Relaxed structures from a DFT study of the etch step (*Si)3SiBr + HF(g) → (*Si)2SiBrF + *SiH (HF breaking the Si-Si back bond) on Si(111), with one H on each top Si atom

They can include metastable forms, forms that only their symmetry keeps from distorting, and reference structures, such as a clean host or a free molecule. Many lattices were held, and may come from another functional. Learned potentials proposed many of the starting structures, and made any amorphous part.

A slab (1 Br, 1 F, 18 H and 54 Si atoms), relaxed in r2SCAN+rVV10 with the first 27 atoms held:
74
Lattice="11.531 0 0 -5.7655 9.9861 0 0 0 27.5" pbc="T T F"
H 1.922 1.11 6
H 5.765 1.11 6
H 9.609 1.11 6
H 0 4.438 6
H 3.844 4.438 6
H 7.687 4.438 6
H -1.922 7.767 6
H 1.922 7.767 6
H 5.766 7.767 6
Si 1.922 1.11 7.496
Si 5.765 1.11 7.496
Si 9.609 1.11 7.496
Si 0 4.438 7.496
Si 3.844 4.438 7.496
Si 7.687 4.438 7.496
Si -1.922 7.767 7.496
Si 1.922 7.767 7.496
Si 5.766 7.767 7.496
Si 0 0 8.28
Si 3.844 0 8.28
Si 7.687 0 8.28
Si -1.922 3.329 8.28
Si 1.922 3.329 8.28
Si 5.766 3.329 8.28
Si -3.844 6.657 8.28
Si 0 6.657 8.28
Si 3.844 6.657 8.28
Si 3.845 0 10.627
Si 11.528 -0.001 10.629
Si -1.922 3.328 10.628
Si 1.921 3.327 10.627
Si 5.768 3.325 10.627
Si -3.84 6.659 10.626
Si -0.003 6.66 10.627
Si 3.843 6.66 10.629
Si 1.923 9.985 10.631
Si 0 2.218 11.414
Si 3.844 2.22 11.412
Si 7.689 2.217 11.418
Si -1.921 5.546 11.415
Si 1.921 5.547 11.404
Si 5.768 5.546 11.399
Si -3.843 8.878 11.41
Si 0.001 8.878 11.416
Si 3.844 8.875 11.428
Si 5.78 5.543 13.747
Si -0.002 2.218 13.764
Si 3.846 2.206 13.765
Si 7.689 2.216 13.769
Si -1.92 5.546 13.765
Si 1.911 5.553 13.753
Si -3.832 8.883 13.76
Si 0.002 8.877 13.765
Si 3.835 8.881 13.786
Si 1.917 1.112 14.534
Si 5.77 1.107 14.537
Si 9.611 1.116 14.543
Si 0.001 4.434 14.53
Si 3.844 4.44 14.475
Si 7.693 4.434 14.531
Si -1.917 7.765 14.527
Si 1.915 7.762 14.541
Si 5.774 7.763 14.496
H 1.92 1.102 16.027
H 5.767 1.101 16.03
H 9.613 1.129 16.035
H 0.002 4.441 16.024
H 7.686 4.447 16.024
H 1.893 7.748 16.031
H 5.839 7.724 15.998
H -1.922 7.767 16.021
Br 3.855 4.482 16.73
H 4.602 8.179 17.108
F 3.974 8.64 17.615

A slab (1 Br, 1 F, 18 H and 54 Si atoms), relaxed in r2SCAN+rVV10 with the first 27 atoms held:
74
Lattice="11.531 0 0 -5.7655 9.9861 0 0 0 27.5" pbc="T T F"
H 1.922 1.11 6
H 5.765 1.11 6
H 9.609 1.11 6
H 0 4.438 6
H 3.844 4.438 6
H 7.687 4.438 6
H -1.922 7.767 6
H 1.922 7.767 6
H 5.766 7.767 6
Si 1.922 1.11 7.496
Si 5.765 1.11 7.496
Si 9.609 1.11 7.496
Si 0 4.438 7.496
Si 3.844 4.438 7.496
Si 7.687 4.438 7.496
Si -1.922 7.767 7.496
Si 1.922 7.767 7.496
Si 5.766 7.767 7.496
Si 0 0 8.28
Si 3.844 0 8.28
Si 7.687 0 8.28
Si -1.922 3.329 8.28
Si 1.922 3.329 8.28
Si 5.766 3.329 8.28
Si -3.844 6.657 8.28
Si 0 6.657 8.28
Si 3.844 6.657 8.28
Si -0.002 0.015 10.625
Si 3.847 0.019 10.621
Si -1.92 3.33 10.626
Si 1.935 3.328 10.629
Si 5.76 3.299 10.618
Si 3.828 6.65 10.636
Si -3.841 6.659 10.638
Si 0.008 6.655 10.635
Si 1.919 9.979 10.624
Si 0.006 2.233 11.415
Si 7.696 2.211 11.406
Si -1.921 5.548 11.412
Si 5.757 5.525 11.387
Si -3.842 8.893 11.388
Si -0.011 8.878 11.403
Si 3.85 8.874 11.403
Si 3.846 2.23 11.455
Si 1.923 5.532 11.452
Si 5.74 5.217 13.717
Si -0.027 8.918 13.743
Si 3.784 8.873 13.749
Si -3.769 9.037 13.72
Si 0.012 2.242 13.763
Si 7.696 2.153 13.751
Si 3.891 2.45 13.809
Si -1.943 5.572 13.758
Si 1.892 5.556 13.815
H 6.177 6.68 14.345
Si 5.721 1.145 14.517
Si 9.636 1.1 14.517
Si 2.003 1.248 14.51
Si 7.743 4.35 14.527
Si -0.038 4.455 14.543
Si -1.941 7.799 14.516
Si 1.856 7.786 14.543
Si 5.813 8.178 14.639
Si 3.813 4.736 14.92
F 4.002 6.127 15.848
H 1.924 1.112 15.992
H 5.796 1.086 16.006
H 9.62 1.087 16.011
H -0.066 4.441 16.036
H 7.682 4.385 16.018
H -1.952 7.808 16.01
H 1.838 7.85 16.031
H 5.842 8.158 16.124
Br 3.714 3.526 16.875

A slab (1 Br, 1 F, 18 H and 54 Si atoms), relaxed in r2SCAN+rVV10 with the first 27 atoms held:
74
Lattice="11.531 0 0 -5.7655 9.9861 0 0 0 27.5" pbc="T T F"
H 1.922 1.11 6
H 5.765 1.11 6
H 9.609 1.11 6
H 0 4.438 6
H 3.844 4.438 6
H 7.687 4.438 6
H -1.922 7.767 6
H 1.922 7.767 6
H 5.766 7.767 6
Si 1.922 1.11 7.496
Si 5.765 1.11 7.496
Si 9.609 1.11 7.496
Si 0 4.438 7.496
Si 3.844 4.438 7.496
Si 7.687 4.438 7.496
Si -1.922 7.767 7.496
Si 1.922 7.767 7.496
Si 5.766 7.767 7.496
Si 0 0 8.28
Si 3.844 0 8.28
Si 7.687 0 8.28
Si -1.922 3.329 8.28
Si 1.922 3.329 8.28
Si 5.766 3.329 8.28
Si -3.844 6.657 8.28
Si 0 6.657 8.28
Si 3.844 6.657 8.28
Si -0.006 0.019 10.626
Si 3.853 0.022 10.639
Si -1.918 3.324 10.628
Si 1.931 3.331 10.647
Si 5.755 3.309 10.62
Si 0.025 6.649 10.638
Si -3.82 6.66 10.598
Si 3.83 6.658 10.63
Si 1.916 9.985 10.627
Si 5.78 5.553 11.322
Si 0.006 2.23 11.445
Si 7.686 2.219 11.409
Si -1.913 5.549 11.382
Si -3.846 8.875 11.353
Si -0.001 8.871 11.42
Si 3.846 8.883 11.409
Si 3.841 2.234 11.496
Si 1.942 5.535 11.483
Si 5.636 5.139 13.591
Si -1.935 5.542 13.712
Si -3.811 8.866 13.675
Si 0 2.234 13.805
Si 7.649 2.228 13.756
Si -0.004 8.868 13.771
Si 3.767 8.958 13.759
Si 3.807 2.206 13.889
Si 1.942 5.524 13.862
H 5.365 6.6 14.222
Si 9.575 1.173 14.537
Si 7.673 4.454 14.482
Si -1.931 7.744 14.505
Si 1.884 1.041 14.562
Si 5.756 1.09 14.561
Si -0.043 4.465 14.558
Si 1.912 7.764 14.564
Si 5.747 8.075 14.592
Si 3.706 4.341 14.911
H 1.818 0.784 16.024
H 9.555 1.135 16.03
H -0.232 4.523 16.031
H 7.601 4.483 15.971
F 4.626 5.106 16.042
H -1.978 7.748 15.998
H 5.824 1.065 16.053
H 1.922 7.83 16.056
H 5.797 7.939 16.072
Br 2.444 3.538 16.788

A slab (1 Br, 1 F, 18 H and 54 Si atoms), relaxed in r2SCAN+rVV10 with the first 27 atoms held:
74
Lattice="11.531 0 0 -5.7655 9.9861 0 0 0 27.5" pbc="T T F"
H 1.922 1.11 6
H 5.765 1.11 6
H 9.609 1.11 6
H 0 4.438 6
H 3.844 4.438 6
H 7.687 4.438 6
H -1.922 7.767 6
H 1.922 7.767 6
H 5.766 7.767 6
Si 1.922 1.11 7.496
Si 5.765 1.11 7.496
Si 9.609 1.11 7.496
Si 0 4.438 7.496
Si 3.844 4.438 7.496
Si 7.687 4.438 7.496
Si -1.922 7.767 7.496
Si 1.922 7.767 7.496
Si 5.766 7.767 7.496
Si 0 0 8.28
Si 3.844 0 8.28
Si 7.687 0 8.28
Si -1.922 3.329 8.28
Si 1.922 3.329 8.28
Si 5.766 3.329 8.28
Si -3.844 6.657 8.28
Si 0 6.657 8.28
Si 3.844 6.657 8.28
Si 7.689 0.001 10.63
Si -1.921 3.328 10.628
Si 1.919 3.327 10.628
Si 5.769 3.329 10.627
Si -3.841 6.66 10.628
Si -0.003 6.659 10.627
Si 3.843 6.661 10.628
Si -1.921 9.985 10.624
Si 5.764 9.984 10.628
Si -0.001 2.218 11.416
Si 3.845 2.22 11.404
Si 7.69 2.219 11.419
Si -1.922 5.545 11.417
Si 1.922 5.547 11.407
Si 5.766 5.548 11.409
Si -3.842 8.879 11.413
Si 0.001 8.878 11.411
Si 3.844 8.878 11.423
Si 0 2.215 13.766
Si 3.846 2.204 13.755
Si 7.693 2.218 13.768
Si -1.92 5.548 13.768
Si 1.906 5.559 13.759
Si 5.785 5.563 13.761
Si -3.841 8.879 13.76
Si -0.001 8.879 13.759
Si 3.842 8.872 13.778
Si 1.922 1.109 14.532
Si 5.772 1.108 14.531
Si 9.612 1.106 14.537
Si -0.002 4.432 14.534
Si 3.847 4.44 14.451
Si 7.693 4.436 14.535
Si -1.92 7.77 14.527
Si 1.913 7.772 14.536
Si 5.773 7.776 14.537
H 1.929 1.106 16.025
H 5.764 1.104 16.024
H 9.614 1.111 16.031
H 0.002 4.441 16.028
H 7.691 4.442 16.03
H -1.917 7.773 16.022
H 1.881 7.764 16.025
H 5.802 7.772 16.027
Br 3.853 4.379 16.735
H 3.852 6.612 17.464
F 3.832 7.498 17.758

A slab (1 Br, 1 F, 18 H and 54 Si atoms), relaxed in r2SCAN+rVV10 with the first 27 atoms held:
74
Lattice="11.531 0 0 -5.7655 9.9861 0 0 0 27.5" pbc="T T F"
H 1.922 1.11 6
H 5.765 1.11 6
H 9.609 1.11 6
H 0 4.438 6
H 3.844 4.438 6
H 7.687 4.438 6
H -1.922 7.767 6
H 1.922 7.767 6
H 5.766 7.767 6
Si 1.922 1.11 7.496
Si 5.765 1.11 7.496
Si 9.609 1.11 7.496
Si 0 4.438 7.496
Si 3.844 4.438 7.496
Si 7.687 4.438 7.496
Si -1.922 7.767 7.496
Si 1.922 7.767 7.496
Si 5.766 7.767 7.496
Si 0 0 8.28
Si 3.844 0 8.28
Si 7.687 0 8.28
Si -1.922 3.329 8.28
Si 1.922 3.329 8.28
Si 5.766 3.329 8.28
Si -3.844 6.657 8.28
Si 0 6.657 8.28
Si 3.844 6.657 8.28
Si 7.687 0 10.628
Si -1.922 3.329 10.628
Si 1.92 3.329 10.628
Si 5.768 3.327 10.628
Si -3.841 6.658 10.627
Si -0.002 6.659 10.629
Si 3.843 6.658 10.629
Si -5.763 9.985 10.625
Si -1.921 9.983 10.627
Si 0 2.216 11.41
Si 3.844 2.218 11.407
Si 7.689 2.218 11.416
Si -1.922 5.546 11.417
Si 1.921 5.548 11.415
Si 5.766 5.547 11.407
Si -3.843 8.875 11.415
Si 0.002 8.878 11.417
Si 3.846 8.878 11.41
Si 0 2.217 13.757
Si 3.843 2.202 13.759
Si 7.689 2.218 13.767
Si -1.922 5.548 13.767
Si 1.899 5.561 13.772
Si 5.78 5.556 13.759
Si -3.839 8.874 13.765
Si 0 8.877 13.767
Si 3.845 8.878 13.756
Si 1.916 1.107 14.528
Si 5.77 1.109 14.533
Si 9.612 1.108 14.523
Si -0.009 4.427 14.536
Si 3.84 4.44 14.456
Si 7.691 4.434 14.534
Si -1.918 7.765 14.534
Si 1.928 7.781 14.536
Si 5.765 7.772 14.528
H 1.919 1.108 16.022
H 5.763 1.11 16.026
H 9.616 1.104 16.018
H -0.019 4.41 16.027
H 7.688 4.441 16.027
H -1.92 7.767 16.027
H 1.938 7.799 16.027
H 5.765 7.768 16.022
Br 3.882 4.415 16.741
H 1.948 5.541 17.486
F 1.186 5.985 17.79

A slab (1 Br, 1 F, 18 H and 54 Si atoms), relaxed in r2SCAN+rVV10 with the first 27 atoms held:
74
Lattice="11.531 0 0 -5.7655 9.9861 0 0 0 27.5" pbc="T T F"
H 1.922 1.11 6
H 5.765 1.11 6
H 9.609 1.11 6
H 0 4.438 6
H 3.844 4.438 6
H 7.687 4.438 6
H -1.922 7.767 6
H 1.922 7.767 6
H 5.766 7.767 6
Si 1.922 1.11 7.496
Si 5.765 1.11 7.496
Si 9.609 1.11 7.496
Si 0 4.438 7.496
Si 3.844 4.438 7.496
Si 7.687 4.438 7.496
Si -1.922 7.767 7.496
Si 1.922 7.767 7.496
Si 5.766 7.767 7.496
Si 0 0 8.28
Si 3.844 0 8.28
Si 7.687 0 8.28
Si -1.922 3.329 8.28
Si 1.922 3.329 8.28
Si 5.766 3.329 8.28
Si -3.844 6.657 8.28
Si 0 6.657 8.28
Si 3.844 6.657 8.28
Si 3.85 0.039 10.647
Si 11.517 0 10.626
Si 5.761 3.332 10.63
Si 9.602 3.316 10.627
Si 0.036 6.644 10.648
Si -3.784 6.693 10.571
Si 3.842 6.652 10.63
Si 1.911 9.98 10.628
Si 1.916 3.325 10.651
Si 5.835 5.589 11.269
Si -0.01 2.212 11.434
Si 7.675 2.211 11.414
Si -1.912 5.543 11.374
Si -3.843 8.889 11.375
Si -0.01 8.871 11.42
Si 3.831 8.869 11.415
Si 3.836 2.259 11.507
Si 1.952 5.52 11.506
H 4.535 4.825 13.632
Si 5.834 5.584 13.566
Si -2.003 5.53 13.702
Si -3.901 8.812 13.703
Si -0.045 2.193 13.791
Si 7.638 2.186 13.764
Si -0.046 8.85 13.771
Si 3.791 8.849 13.765
Si 3.77 2.16 13.905
Si 1.84 5.511 13.904
Si 1.835 0.99 14.541
Si 9.561 1.081 14.534
Si -0.143 4.423 14.539
Si 7.625 4.412 14.484
Si -1.98 7.732 14.498
Si 5.71 7.72 14.485
Si 5.736 1.069 14.575
Si 1.872 7.759 14.574
Si 3.369 4.161 15.12
F 4.59 4.863 15.923
H 1.791 0.825 16.019
H 9.559 1.079 16.028
H -0.31 4.467 16.016
H 7.595 4.492 15.973
H -2.001 7.719 15.992
H 5.764 7.656 15.974
H 5.806 1.041 16.067
H 1.883 7.831 16.066
Br 2.281 3.537 17.008

A slab (1 Br, 1 F, 18 H and 54 Si atoms), relaxed in r2SCAN+rVV10 with the first 27 atoms held:
74
Lattice="11.531 0 0 -5.7655 9.9861 0 0 0 27.5" pbc="T T F"
H 1.922 1.11 6
H 5.766 1.11 6
H 9.609 1.11 6
H 0 4.438 6
H 3.844 4.438 6
H 7.687 4.438 6
H -1.922 7.767 6
H 1.922 7.767 6
H 5.766 7.767 6
Si 1.922 1.11 7.496
Si 5.766 1.11 7.496
Si 9.609 1.11 7.496
Si 0 4.438 7.496
Si 3.844 4.438 7.496
Si 7.687 4.438 7.496
Si -1.922 7.767 7.496
Si 1.922 7.767 7.496
Si 5.766 7.767 7.496
Si 0 0 8.28
Si 3.844 0 8.28
Si 7.687 0 8.28
Si -1.922 3.329 8.28
Si 1.922 3.329 8.28
Si 5.766 3.329 8.28
Si -3.844 6.658 8.28
Si 0 6.658 8.28
Si 3.844 6.658 8.28
Si 3.838 0.037 10.647
Si 7.702 0 10.627
Si -1.914 3.316 10.627
Si 1.929 3.33 10.63
Si 7.653 6.644 10.647
Si -0.058 6.691 10.571
Si 3.847 6.651 10.63
Si -5.752 9.979 10.627
Si 5.773 3.325 10.651
Si 1.854 5.588 11.27
Si 0.015 2.21 11.413
Si 7.7 2.212 11.435
Si -1.93 5.542 11.375
Si -3.832 8.87 11.422
Si 0 8.887 11.374
Si 3.86 8.869 11.413
Si 3.854 2.256 11.505
Si 5.739 5.52 11.506
H 3.156 4.837 13.638
Si 1.852 5.59 13.568
Si -1.841 5.53 13.703
Si 0.056 8.815 13.702
Si 0.051 2.187 13.763
Si 7.734 2.193 13.793
Si 3.897 8.85 13.763
Si -3.799 8.851 13.772
Si 3.917 2.164 13.903
Si 5.85 5.511 13.904
Si 5.852 0.993 14.54
Si 9.662 1.08 14.533
Si 0.064 4.413 14.484
Si 7.831 4.422 14.542
Si -1.863 7.733 14.498
Si 1.976 7.726 14.484
Si 1.953 1.071 14.574
Si 5.815 7.759 14.574
Si 4.313 4.167 15.115
F 3.097 4.868 15.926
H 5.898 0.825 16.017
H 9.666 1.076 16.028
H 0.094 4.49 15.973
H 7.999 4.466 16.019
H -1.839 7.721 15.992
H 1.925 7.66 15.973
H 1.886 1.044 16.066
H 5.804 7.833 16.067
Br 5.404 3.535 16.999
